Relaxed structures: P-3m1 CaCd2As2(0001) on P63mc CdSe(0001)A

4 cells of CaCd2As2(0001) on 4 of CdSe(0001)A, with [1-210] along [11-20]; the film is strained by −1.6% and −1.6% in the plane and +1.1% along its normal. The learned potential PET-MAD placed the film on the substrate, for up to three pairs of terminations. DFT then relaxed up to 6 Å on each side of the interface, with the rest of the substrate held and the rest of the film rigid, and the same atoms of each slab alone.

The interface (32 As, 16 Ca, 60 Cd and 28 Se atoms), relaxed in r2SCAN+rVV10:
136
Lattice="8.6569 0 0 -4.3285 7.4971 0 0 0 67.2" pbc="T T F"
Se 2.164 1.189 7.608
Se -0.056 5.033 7.611
Se 4.388 5.036 7.613
Cd 0.44 2.755 8.693
Cd 3.894 2.754 8.687
Cd 2.164 5.75 8.685
Cd -2.161 6.254 8.697
Se -0.002 2.505 11.285
Se 4.327 2.504 11.283
Se 2.164 6.253 11.281
Se -2.165 6.254 11.355
Cd 2.163 1.253 12.175
Cd 6.491 1.254 12.168
Cd -0.002 5.006 12.174
Cd 4.331 5.004 12.175
Se 2.164 1.25 14.824
Se 6.493 1.25 14.824
Se 0 4.998 14.824
Se 4.329 4.998 14.824
Cd 0 2.499 15.696
Cd 4.329 2.499 15.696
Cd -2.164 6.248 15.696
Cd 2.164 6.248 15.696
Se 0 2.499 18.348
Se 4.329 2.499 18.348
Se -2.164 6.248 18.348
Se 2.164 6.248 18.348
Cd 2.164 1.25 19.22
Cd 6.493 1.25 19.22
Cd 0 4.998 19.22
Cd 4.329 4.998 19.22
Se 2.164 1.25 21.873
Se 6.493 1.25 21.873
Se 0 4.998 21.873
Se 4.329 4.998 21.873
Cd 0 2.499 22.744
Cd 4.329 2.499 22.744
Cd -2.164 6.248 22.744
Cd 2.164 6.248 22.744
Se 0 2.499 25.397
Se 4.329 2.499 25.397
Se -2.164 6.248 25.397
Se 2.164 6.248 25.397
Cd 6.491 1.235 26.195
Cd 0.012 5.007 26.194
Cd 4.314 5.006 26.193
Cd 2.161 1.252 26.473
Se 6.477 1.028 28.798
Se 0.183 5.112 28.797
Se 4.11 5.123 28.795
Se 2.153 1.253 29.252
Cd -0.216 2.618 29.596
Cd 4.52 2.627 29.587
Cd -2.179 6.014 29.586
Cd 2.142 6.255 30.268
Se 6.482 3.754 31.214
Cd 2.119 1.271 32.944
Cd 6.46 1.433 32.933
Cd -0.177 4.93 32.935
Cd 4.441 4.931 32.918
As 2.132 6.263 32.897
As 0.026 2.48 33.918
As 4.231 2.481 33.887
As -2.2 6.336 33.889
Ca 4.228 0.055 35.544
Ca 6.45 3.769 35.529
Ca 0.02 0.047 35.552
Ca 2.13 3.702 35.553
As 6.447 1.261 37.218
As -0.036 5.027 37.218
As 4.274 5.026 37.218
As 2.119 1.272 37.29
Cd -0.042 2.519 38.188
Cd 4.287 2.519 38.188
Cd -2.206 6.268 38.188
Cd 2.122 6.268 38.188
Cd 2.122 1.27 40.101
Cd 6.451 1.27 40.101
Cd -0.042 5.019 40.101
Cd 4.286 5.019 40.101
As -0.042 2.52 41.059
As 4.286 2.52 41.059
As -2.206 6.268 41.059
As 2.122 6.268 41.059
Ca 4.286 0.02 42.762
Ca 8.615 0.02 42.762
Ca 2.122 3.769 42.762
Ca 6.451 3.769 42.762
As 2.122 1.27 44.465
As 6.451 1.27 44.465
As -0.042 5.019 44.465
As 4.287 5.019 44.465
Cd -0.042 2.519 45.424
Cd 4.287 2.519 45.424
Cd -2.206 6.268 45.424
Cd 2.122 6.268 45.424
Cd 2.122 1.27 47.336
Cd 6.451 1.27 47.336
Cd -0.042 5.019 47.336
Cd 4.286 5.019 47.336
As -0.042 2.52 48.295
As 4.286 2.52 48.295
As -2.206 6.268 48.295
As 2.122 6.268 48.295
Ca 4.286 0.02 49.998
Ca 8.615 0.02 49.998
Ca 2.122 3.769 49.998
Ca 6.451 3.769 49.998
As 2.122 1.27 51.7
As 6.451 1.27 51.7
As -0.042 5.019 51.7
As 4.287 5.019 51.7
Cd -0.042 2.519 52.659
Cd 4.287 2.519 52.659
Cd -2.206 6.268 52.659
Cd 2.122 6.268 52.659
Cd 2.122 1.27 54.572
Cd 6.451 1.27 54.572
Cd -0.042 5.019 54.572
Cd 4.286 5.019 54.572
As -0.043 2.519 55.504
As 4.286 2.519 55.504
As -2.207 6.268 55.504
As 2.122 6.268 55.504
Ca 4.284 0.024 57.205
Ca 8.612 0.024 57.205
Ca 2.119 3.772 57.205
Ca 6.448 3.772 57.205
As 2.119 1.267 59.023
As 6.448 1.267 59.023
As -0.045 5.016 59.023
As 4.284 5.016 59.023
Cd -0.045 2.519 59.637
Cd 4.284 2.519 59.637
Cd -2.209 6.268 59.637
Cd 2.119 6.268 59.637

The strained slab of P-3m1 CaCd2As2(0001) alone (32 As, 16 Ca and 32 Cd atoms), relaxed in r2SCAN+rVV10:
80
Lattice="8.6569 0 0 -4.3285 7.4971 0 0 0 40.32" pbc="T T F"
Cd 2.121 1.27 6.869
Cd 6.449 1.27 6.869
Cd -0.043 5.019 6.869
Cd 4.285 5.019 6.869
As -0.04 2.518 7.515
As 4.289 2.518 7.515
As -2.204 6.266 7.515
As 2.124 6.266 7.515
Ca 4.284 0.021 9.323
Ca 8.612 0.022 9.323
Ca 2.119 3.77 9.323
Ca 6.448 3.77 9.324
As 2.115 1.274 11.026
As 6.444 1.274 11.026
As -0.049 5.022 11.026
As 4.279 5.022 11.026
Cd -0.044 2.521 11.968
Cd 4.284 2.521 11.968
Cd -2.209 6.269 11.968
Cd 2.12 6.269 11.968
Cd 2.12 1.271 13.881
Cd 6.448 1.271 13.881
Cd -0.045 5.02 13.881
Cd 4.284 5.02 13.881
As -0.045 2.521 14.839
As 4.284 2.521 14.839
As -2.209 6.269 14.839
As 2.12 6.269 14.839
Ca 4.284 0.022 16.542
Ca 8.612 0.022 16.542
Ca 2.12 3.77 16.542
Ca 6.448 3.77 16.542
As 2.12 1.271 18.245
As 6.448 1.271 18.245
As -0.044 5.02 18.245
As 4.284 5.02 18.245
Cd -0.044 2.521 19.204
Cd 4.284 2.521 19.204
Cd -2.209 6.269 19.204
Cd 2.12 6.269 19.204
Cd 2.12 1.271 21.116
Cd 6.448 1.271 21.116
Cd -0.045 5.02 21.116
Cd 4.284 5.02 21.116
As -0.045 2.521 22.074
As 4.284 2.521 22.074
As -2.209 6.269 22.074
As 2.12 6.269 22.074
Ca 4.284 0.022 23.777
Ca 8.612 0.022 23.777
Ca 2.12 3.77 23.777
Ca 6.448 3.77 23.777
As 2.12 1.271 25.48
As 6.448 1.271 25.48
As -0.044 5.02 25.48
As 4.284 5.02 25.48
Cd -0.044 2.521 26.439
Cd 4.284 2.521 26.439
Cd -2.209 6.269 26.439
Cd 2.12 6.269 26.439
Cd 2.12 1.271 28.352
Cd 6.448 1.271 28.352
Cd -0.045 5.02 28.352
Cd 4.284 5.02 28.352
As -0.045 2.52 29.284
As 4.283 2.52 29.284
As -2.209 6.269 29.284
As 2.119 6.269 29.284
Ca 4.281 0.025 30.985
Ca 8.61 0.025 30.985
Ca 2.117 3.773 30.985
Ca 6.445 3.773 30.985
As 2.117 1.268 32.803
As 6.445 1.268 32.803
As -0.048 5.017 32.803
As 4.281 5.017 32.803
Cd -0.047 2.52 33.417
Cd 4.281 2.52 33.417
Cd -2.211 6.269 33.417
Cd 2.117 6.269 33.417
